Relaxed surfaces of EuCuP (P63/mmc)

Miller indices refer to the conventional cell with roughly a = 4.0 Å, c = 8.3 Å. A slab's termination, or an adsorbate's site, needn't be the most stable one. Unless it was free, the lattice is the bulk crystal's, which may come from another functional.

A (0001) slab (4 Cu, 4 Eu and 4 P atoms, net moment 28 μB), relaxed in RPBE:
12
Lattice="4.0945 0 0 0 7.0918 0 0 0 23.8238" pbc="T T F"
Eu 0 0.155 8.027
Cu 0 4.668 9.695
P 2.047 5.911 9.7
Cu 2.047 1.244 9.907
P 0 2.36 10.027
Eu 2.047 3.605 11.87
Eu 0 7.033 11.954
P 2.047 1.186 13.797
Cu 0 2.302 13.917
P 0 4.727 14.124
Cu 2.047 5.97 14.129
Eu 2.047 3.391 15.797

A (0001) slab with C added as an adsorbate (1 C, 8 Cu, 8 Eu and 8 P atoms, net moment 55.5 μB), relaxed in RPBE with the first 14 atoms held:
25
Lattice="4.0945 7.0918 0 -4.0945 7.0918 0 0 0 23.8238" pbc="T T F"
Eu 0 0.155 6.777
Eu 0 7.246 6.777
Cu 0 4.668 8.445
P -2.047 5.911 8.45
P 2.047 5.911 8.45
Cu 0 11.759 8.445
Cu -2.047 8.336 8.657
Cu 2.047 8.336 8.657
P 0 2.36 8.777
P 0 9.452 8.777
Eu -2.047 3.605 10.62
Eu 2.047 3.605 10.62
Eu 0 7.033 10.704
Eu 0 14.125 10.704
P -2.037 8.296 12.503
P 2.037 8.296 12.503
Cu 0 9.405 12.61
P 0 11.842 12.756
P 0 4.923 12.934
Cu -2.098 6.013 12.885
Cu 2.098 6.013 12.885
Cu 0 2.073 12.966
C 0 3.664 14.191
Eu -1.847 10.432 14.68
Eu 1.847 10.432 14.68

A (0001) slab (8 Cu, 8 Eu and 8 P atoms, net moment 56.1 μB), relaxed in RPBE with the first 14 atoms held:
24
Lattice="4.0945 7.0918 0 -4.0945 7.0918 0 0 0 23.8238" pbc="T T F"
Eu 0 0.155 6.777
Eu 0 7.246 6.777
Cu 0 4.668 8.445
P -2.047 5.911 8.45
P 2.047 5.911 8.45
Cu 0 11.759 8.445
Cu -2.047 8.336 8.657
Cu 2.047 8.336 8.657
P 0 2.36 8.777
P 0 9.452 8.777
Eu -2.047 3.605 10.62
Eu 2.047 3.605 10.62
Eu 0 7.033 10.704
Eu 0 14.125 10.704
P -2.05 8.28 12.541
P 2.05 8.28 12.541
Cu 0 9.392 12.65
Cu 0 2.308 12.676
P 0 11.822 12.844
P 0 4.724 12.899
Cu -2.043 5.969 12.877
Cu 2.043 5.969 12.877
Eu -2.016 10.483 14.545
Eu 2.016 10.483 14.545
